Relaxed surfaces of Ti2MnZnO6 (R3)

Miller indices refer to the conventional cell with roughly a = 5.2 Å, c = 13.7 Å. A slab's termination, or an adsorbate's site, needn't be the most stable one. Unless it was free, the lattice is the bulk crystal's, which may come from another functional.

A (10-14) slab (8 Mn, 48 O, 16 Ti and 8 Zn atoms), relaxed in r2SCAN+U with the first 32 atoms held:
80
Lattice="9.1018 0 0 3.2813 8.4897 0 0 0 25.6304" pbc="T T F"
O 5.308 1.237 11.076
O 9.117 2.33 11.091
O 2.398 5.482 11.076
O 6.207 6.575 11.091
Ti 7.084 1.736 11.325
Ti 10.177 3.857 11.328
Ti 4.173 5.981 11.325
Ti 7.267 8.102 11.328
Mn 3.884 2.663 11.633
Mn 10.076 6.908 11.633
Zn 0.778 0.533 11.65
Zn 6.97 4.778 11.65
O 2.738 0.754 12.136
O 8.929 4.999 12.136
O 7.73 0.209 12.17
O 4.82 4.454 12.17
O 6.897 2.861 12.796
O 2.063 3.337 12.834
O 3.986 7.106 12.796
O 8.255 7.582 12.834
O 0.572 1.11 13.8
O 4.38 2.203 13.814
O 6.763 5.354 13.8
O 10.572 6.448 13.814
Ti 2.347 1.609 14.048
Ti 8.539 5.854 14.048
Ti 5.441 3.73 14.052
Ti 11.632 7.975 14.052
Zn 5.143 0.406 14.373
Mn 8.25 2.536 14.357
Zn 2.233 4.651 14.373
Mn 5.34 6.781 14.357
O 6.95 2.858 7.514
O 8.899 7.798 7.476
O 2.743 7.021 7.854
Zn 5.956 1.099 7.987
O 1.038 1.44 8.082
O 4.459 2.501 8.152
O 6.957 5.584 8.179
Ti 8.665 6.376 8.49
Mn 8.704 2.969 8.632
Ti 5.929 3.933 8.571
Ti 8.936 0.014 8.688
Ti 2.824 1.818 8.745
O 9.786 4.8 8.754
Zn 2.572 5.344 8.892
Mn 5.664 6.907 9.02
O 7.505 0.934 9.331
O 4.487 5.146 9.285
O 3.26 0.232 9.413
O 2.471 2.979 10.067
O 6.818 3.516 10.098
O 8.652 7.073 10.14
O 3.974 7.758 10.128
O 3.04 0.049 14.818
O 7.045 0.633 14.835
O 9.174 4.31 14.791
O 4.214 4.876 14.782
O 2.145 2.64 15.506
O 6.458 3.174 15.535
O 8.412 7.018 15.524
O 3.51 7.478 15.473
O 2.036 5.163 16.475
O 5.895 6.402 16.51
Ti 6.784 1.238 16.624
Ti 6.779 8.049 16.587
O 4.872 1.051 16.717
O 8.623 1.925 16.753
Ti 9.813 3.571 16.912
Ti 3.867 5.72 16.891
Zn 6.613 4.593 16.989
Mn 9.695 6.455 17.13
Zn 0.394 0.175 17.332
Mn 3.454 2.537 17.366
O 2.363 0.495 17.507
O 8.484 4.785 17.498
O 10.374 8.296 17.549
O 4.696 4.198 17.556
O 3.628 6.906 18.122
O 1.695 3.122 18.221

A (10-14) slab (4 Mn, 24 O, 8 Ti and 4 Zn atoms, net moment 1.5 μB), relaxed in r2SCAN+U with the first 17 atoms held:
40
Lattice="5.1467 0 0 0 7.5069 0 0 0 24.6271" pbc="T T F"
Ti 0 2.846 10.322
Ti 0 6.597 10.325
Mn 2.573 0.731 10.63
Zn 2.573 4.472 10.647
O 3.499 6.213 11.133
O 1.625 2.516 11.167
O 4.113 3.327 11.793
O 0.988 7.117 11.831
O 3.233 0.88 12.811
O 1.981 4.627 12.796
Ti 2.573 2.618 13.048
Ti 2.573 6.374 13.045
Zn 0 0.493 13.37
Mn 0 4.26 13.353
O 0.926 2.234 13.856
O 4.199 6.044 13.89
O 1.54 6.856 14.516
O 3.178 1.227 7.202
O 2.048 5.006 7.185
Ti 2.587 2.973 7.682
Ti 2.582 6.755 7.657
Mn 0.14 4.69 7.95
Zn 4.989 0.942 8.028
O 0.741 2.683 8.142
O 4.367 6.482 8.213
O 1.503 7.367 9.023
O 3.619 3.636 9.093
O 4.53 1.08 10.032
O 0.689 4.846 10.023
O 3.688 3.279 14.348
O 0.795 4.39 15.456
O 4.347 0.647 15.557
Ti 0.07 2.394 15.874
Ti 0.035 6.199 15.862
Zn 2.65 4.019 16.251
Mn 2.603 0.116 16.37
O 1.715 1.847 16.469
O 3.483 5.884 16.52
O 4.141 3.082 17.048
O 1.098 6.795 17.125

A (2-1-16) slab (8 Mn, 48 O, 16 Ti and 8 Zn atoms), relaxed in r2SCAN+U with the first 30 atoms held:
80
Lattice="7.5069 0 0 -3.5285 8.1863 0 0 0 27.5694" pbc="T T F"
O 0.113 0.273 11.365
O -1.999 5.332 11.422
Zn 2.135 7.392 11.54
Mn -1.631 7.386 11.556
O -0.699 2.988 11.659
O 3.923 3.347 12.486
O 5.277 0.824 12.704
Ti -0.217 1.524 12.703
Ti 3.539 1.525 12.7
O 3.018 5.949 12.663
O 1.53 2 13.134
O 0.113 5.126 13.077
Mn 1.898 4.054 13.268
Zn 5.664 4.059 13.252
O -0.699 7.842 13.371
O 7.452 0.015 14.198
O -0.96 2.616 14.375
O -2.23 5.678 14.416
Ti -0.217 6.378 14.415
Ti 3.539 6.379 14.412
O 3.642 1.794 14.79
O 1.53 6.853 14.846
Zn 1.686 0.727 14.964
Mn 5.426 0.721 14.98
O 2.83 4.509 15.083
O -0.055 4.868 15.91
O 1.299 2.345 16.128
Ti -0.439 3.046 16.124
Ti 3.312 3.045 16.127
O -0.96 7.469 16.088
O 5.926 2.898 7.307
O 4.369 5.083 7.399
O 1.785 3.909 7.558
O 3.454 7.709 7.58
Ti 4.21 3.312 7.79
Mn 2.385 5.944 7.758
O 0.406 6.807 7.855
Ti 0.122 3.298 8.026
O 3.397 1.564 8.165
Zn -1.574 5.953 8.191
Ti 0.166 8.125 9.035
O 0.486 1.873 9.072
O -0.524 4.524 9.223
Ti 3.868 8.147 9.168
O -1.753 7.552 9.298
O 5.486 0.39 9.678
O 4.132 3.595 9.654
Zn 2.189 2.472 9.884
O 3.298 6.273 9.872
Mn 5.368 2.209 10.497
O 0.4 6.66 10.78
O 3.157 1.139 10.911
O 1.764 4.141 10.937
Ti 3.723 4.967 11.041
Ti 0.03 4.892 11.069
O 5.061 3.523 16.497
O 3.569 6.664 16.455
Mn -2.179 5.591 16.596
O 6.318 1.22 16.726
Zn 1.713 5.54 16.691
O 3.465 1.537 17.676
O 2.711 4.186 17.793
O 1.262 7.083 17.843
Ti 3.165 8.046 17.831
Ti -0.446 7.87 17.922
O -0.16 3.256 18.176
O 0.968 0.209 18.254
O -1.349 5.957 18.385
Mn 1.564 2.196 18.642
Zn 5.047 2.072 18.741
Ti -0.722 4.535 19.338
O 5.973 0.562 19.421
Ti 3.279 4.392 19.574
O 5.058 3.743 19.742
O -0.552 7.922 19.822
Zn -2.346 7.157 19.865
O 3.479 6.246 20.025
Mn 1.384 7.082 20.138
O 2.388 3.097 20.272
O 0.535 5.239 20.329

A (11-20) slab (6 Mn, 36 O, 12 Ti and 6 Zn atoms), relaxed in r2SCAN+U with the first 25 atoms held:
60
Lattice="5.4649 0 0 0.6179 7.4815 0 0 0 29.5877" pbc="T T F"
O 5.385 1.761 11.616
O 3.892 4.066 11.883
O 2.09 6.848 11.944
O 4.788 6.887 12.497
O 1.189 4.007 12.582
O 2.639 1.769 12.938
Ti 2.743 0.007 13.53
Zn 0.51 2.101 13.53
Ti 3.056 3.75 13.53
Mn 0.801 5.83 13.53
O 2.962 5.502 14.19
O 0.851 0.326 14.456
O 4.513 3.107 14.518
O 1.746 3.147 15.07
O 3.612 0.266 15.155
O 5.681 5.509 15.511
Ti 0.014 0.009 16.103
Mn 3.225 2.089 16.103
Ti 0.32 3.748 16.103
Zn 3.551 5.841 16.103
O 5.385 1.761 16.763
O 3.892 4.066 17.029
O 2.09 6.848 17.091
O 4.788 6.887 17.643
O 1.189 4.007 17.729
O 4.796 6.982 7.416
O 1.271 4.007 7.551
O 2.508 1.773 7.876
Mn 0.681 5.806 8.286
Ti 2.871 0.011 8.428
Zn 0.531 2.119 8.434
Ti 2.746 3.655 8.519
O 2.96 5.547 8.936
O 0.798 0.276 9.248
O 4.561 3.106 9.323
O 3.638 0.269 10.079
O 1.805 3.181 10.058
O 5.668 5.508 10.35
Ti 0.03 0.003 10.926
Zn 3.516 5.853 10.903
Mn 3.275 2.063 11
Ti 5.7 3.778 10.98
O 2.65 1.781 18.089
Zn 0.563 2.071 18.627
Ti 2.785 0.005 18.724
Ti 2.971 3.757 18.656
Mn 0.773 5.835 18.733
O 2.954 5.504 19.327
O 0.889 0.324 19.529
O 4.578 3.149 19.537
O 3.629 0.28 20.331
O 1.774 3.152 20.276
O 5.714 5.564 20.85
Ti 5.475 3.642 21.091
Ti 0.192 0.03 21.206
Zn 3.39 5.721 21.315
Mn 3.148 2.047 21.361
O 5.308 1.782 21.811
O 3.912 3.985 22.009
O 2.261 7.057 22.092

A (11-26) slab (6 Mn, 36 O, 12 Ti and 6 Zn atoms), relaxed in r2SCAN+U with the first 20 atoms held:
60
Lattice="7.5069 0 0 -3.5285 8.1863 0 0 0 24.1341" pbc="T T F"
Mn -1.181 4.345 10.827
Zn 2.585 4.35 10.842
O -0.06 8.102 10.774
O 2.198 2.359 10.951
O 0.844 5.385 10.992
O 5.958 1.174 11.354
Ti 0.46 1.816 11.395
Ti 4.211 1.815 11.392
O 3.73 6.184 11.411
O 4.541 3.629 11.648
O -0.06 3.248 12.486
Mn 2.797 7.677 12.539
Zn -0.943 7.683 12.554
O 0.844 0.531 12.704
O -1.33 5.692 12.663
O 3.73 1.33 13.123
O 2.43 4.507 13.066
Ti 0.683 5.148 13.104
Ti 4.439 5.149 13.107
O 1.013 6.962 13.36
O -0.497 1.773 7.315
O 5.285 4.048 7.251
Zn -1.425 5.85 7.503
Mn 2.33 5.991 7.508
O 0.551 5.01 7.56
O 2.216 2.634 7.708
O 4.224 6.694 7.683
Ti 0.382 3.143 7.947
O -0.327 7.475 8.061
Ti 3.963 3.335 8.154
Mn 2.324 0.91 8.884
Zn 6.198 0.966 8.87
O 3.341 4.754 9.117
O 2.157 7.236 9.203
O 4.482 1.982 9.293
Ti 4.221 6.696 9.573
Ti 0.364 6.764 9.646
O -0.117 2.958 9.726
O -1.561 5.947 9.689
O 0.558 0.342 9.877
Zn 6.151 2.468 13.652
Mn 2.807 2.732 14.215
O 3.954 6.493 14.248
O 6.154 0.729 14.41
O 4.905 3.767 14.431
Ti 0.537 0.159 14.942
O 0.111 4.754 14.912
O -1.097 7.846 14.866
Ti 4.36 0.162 15.017
O 1.04 2.09 15.092
O 4.031 1.801 15.925
Ti 0.742 3.53 16.112
Mn -0.953 6.227 16.083
O 1.149 7.05 16.208
Ti 4.875 3.495 16.331
Zn 3.03 6.136 16.284
O 2.418 4.173 16.464
O 4.09 7.845 16.516
O 4.871 5.25 16.751
O -0.933 3.18 16.914
